Relaxed structures: F-43m ZnTe(100) on I4/mcm SrS2(001)

2 cells of ZnTe(100) on 1 of SrS2(001), with [001] along [010]; the film is strained by +0.3% and +0.3% in the plane and −0.3% along its normal. The learned potential PET-MAD placed the film on the substrate, for up to three pairs of terminations. DFT then relaxed up to 6 Å on each side of the interface, with the rest of the substrate held and the rest of the film rigid, and the same atoms of each slab alone.

The interface (20 S, 10 Sr, 12 Te and 12 Zn atoms), relaxed in r2SCAN+rVV10:
54
Lattice="6.1029 0 0 0 6.1029 0 0 0 51.2" pbc="T T F"
S 2.316 0.745 6.872
S 3.786 5.364 6.872
Sr 3.056 3.053 8.496
Sr 0.003 6.098 8.487
S 0.743 2.308 10.342
S 5.358 3.8 10.349
S 3.799 0.743 10.447
S 2.304 5.358 10.448
Sr 0 0 12.316
Sr 3.051 3.051 12.316
S 2.308 0.743 14.225
S 5.359 2.308 14.225
S 0.743 3.795 14.225
S 3.795 5.359 14.225
Sr 0 0 16.134
Sr 3.051 3.051 16.134
S 3.795 0.743 18.043
S 0.743 2.308 18.043
S 5.359 3.795 18.043
S 2.308 5.359 18.043
Sr 0 0 19.952
Sr 3.051 3.051 19.952
S 5.359 2.305 21.838
S 0.748 3.798 21.838
S 2.306 0.746 21.875
S 3.801 5.356 21.875
Sr 3.056 3.051 23.788
Sr 0.005 6.101 23.791
S 3.799 0.742 25.483
S 2.318 5.362 25.483
Te 0.007 3.051 25.622
Zn 4.717 1.655 27.396
Zn 1.405 4.447 27.396
Te 0.011 0.001 28.879
Te 3.062 3.052 28.878
Zn 1.545 1.519 30.397
Zn 4.581 4.585 30.398
Te 3.062 0 31.909
Te 0.011 3.052 31.909
Zn 4.588 1.526 33.426
Zn 1.537 4.577 33.426
Te 0.011 0 34.943
Te 3.062 3.052 34.943
Zn 1.537 1.526 36.459
Zn 4.588 4.577 36.459
Te 3.062 0 37.976
Te 0.011 3.052 37.976
Zn 4.602 1.543 39.485
Zn 1.521 4.562 39.485
Te 0.009 -0.001 41.016
Te 3.061 3.051 41.018
Zn 1.945 1.114 42.404
Zn 4.176 4.987 42.407
Te 3.058 6.101 44.332

The strained slab of F-43m ZnTe(100) alone (12 Te and 12 Zn atoms), relaxed in r2SCAN+rVV10:
24
Lattice="6.1029 0 0 0 6.1029 0 0 0 32" pbc="T T F"
Te 0.008 3.052 6.598
Zn 5 1.938 8.52
Zn 1.123 4.163 8.519
Te 3.062 3.051 9.923
Te 0.011 6.102 9.923
Zn 1.552 1.508 11.454
Zn 4.574 4.591 11.455
Te 3.065 0 12.966
Te 0.013 3.051 12.966
Zn 4.591 1.525 14.483
Zn 1.539 4.577 14.483
Te 0.013 0 16
Te 3.065 3.051 16
Zn 1.539 1.525 17.517
Zn 4.591 4.577 17.517
Te 3.065 0 19.034
Te 0.013 3.051 19.034
Zn 4.605 1.543 20.543
Zn 1.524 4.561 20.542
Te 3.063 3.05 22.076
Te 0.011 6.102 22.073
Zn 1.948 1.113 23.462
Zn 4.179 4.987 23.465
Te 3.061 6.101 25.389

The interface (20 S, 10 Sr, 12 Te and 12 Zn atoms), relaxed in r2SCAN+rVV10:
54
Lattice="6.1029 0 0 0 6.1029 0 0 0 50.4" pbc="T T F"
S 2.316 0.745 6.867
S 3.786 5.364 6.866
Sr 3.056 3.053 8.49
Sr 0.003 6.098 8.482
S 0.743 2.308 10.337
S 5.358 3.8 10.344
S 3.799 0.743 10.442
S 2.304 5.358 10.442
Sr 0 0 12.311
Sr 3.051 3.051 12.311
S 2.308 0.743 14.219
S 5.359 2.308 14.219
S 0.743 3.795 14.219
S 3.795 5.359 14.219
Sr 0 0 16.128
Sr 3.051 3.051 16.128
S 3.795 0.743 18.037
S 0.743 2.308 18.037
S 5.359 3.795 18.037
S 2.308 5.359 18.037
Sr 0 0 19.946
Sr 3.051 3.051 19.946
S 2.306 0.746 21.807
S 3.799 5.355 21.807
S 5.356 2.302 21.908
S 0.747 3.796 21.916
Sr 6.099 0.001 23.785
Sr 3.056 3.044 23.785
S 2.327 5.374 25.302
S 3.815 0.759 25.361
Zn 3.013 6.06 27.69
Te 1.28 1.685 28.14
Te 4.742 4.326 28.134
Zn 3.014 3.005 29.69
Zn 6.064 6.055 29.69
Te 4.524 1.464 31.224
Te 1.503 4.546 31.224
Zn 6.066 3.004 32.737
Zn 3.015 6.055 32.737
Te 1.489 1.478 34.254
Te 4.541 4.529 34.254
Zn 3.015 3.004 35.771
Zn 6.066 6.055 35.771
Te 4.541 1.478 37.288
Te 1.489 4.529 37.288
Zn 6.066 3.004 38.804
Zn 3.015 6.055 38.804
Te 1.479 1.49 40.32
Te 4.552 4.517 40.321
Zn 3.014 3.003 41.859
Zn 6.069 6.055 41.856
Te 4.343 1.276 43.441
Te 1.682 4.723 43.446
Zn 6.062 3 43.489

The strained slab of F-43m ZnTe(100) alone (12 Te and 12 Zn atoms), relaxed in r2SCAN+rVV10:
24
Lattice="6.1029 0 0 0 6.1029 0 0 0 28.8" pbc="T T F"
Te 1.295 1.679 6.731
Te 4.737 4.334 6.726
Zn 3.014 6.057 6.685
Zn 3.022 3.002 8.313
Zn 6.07 6.053 8.31
Te 1.504 4.537 9.85
Te 4.537 1.466 9.85
Zn 6.071 3.001 11.362
Zn 3.02 6.053 11.362
Te 1.494 1.476 12.879
Te 4.546 4.527 12.879
Zn 3.02 3.001 14.396
Zn 6.071 6.053 14.396
Te 4.546 1.476 15.913
Te 1.494 4.527 15.913
Zn 6.071 3.001 17.43
Zn 3.02 6.053 17.43
Te 1.484 1.487 18.945
Te 4.557 4.515 18.946
Zn 3.019 3.001 20.484
Zn 6.074 6.053 20.482
Te 4.348 1.274 22.066
Zn 6.067 2.998 22.115
Te 1.687 4.721 22.071
